Relaxed crystal structures

Ca3Al2O6 (P1), relaxed in r2SCAN:
{"group": "P1", "cell": {"a": 6.409, "b": 6.111, "c": 4.77, "alpha": 89.21, "beta": 89.43, "gamma": 61.79}, "sites": [["Ca", "1a", 0.831, 0.501, 0], ["Ca", "1a", 0.4635, 0.1992, 0.0055], ["Ca", "1a", 0.4506, 0.8182, 0.5057], ["Al", "1a", 0.8165, 0.1448, 0.5409], ["Al", "1a", 0.1253, 0.8434, 0.0497], ["O", "1a", 0.8658, 0.1095, 0.9141], ["O", "1a", 0.0822, 0.9176, 0.4067], ["O", "1a", 0.7642, 0.4499, 0.4754], ["O", "1a", 0.5645, 0.1095, 0.4841], ["O", "1a", 0.408, 0.8415, -0.0107], ["O", "1a", 0.1419, 0.5583, -0.0192]]}
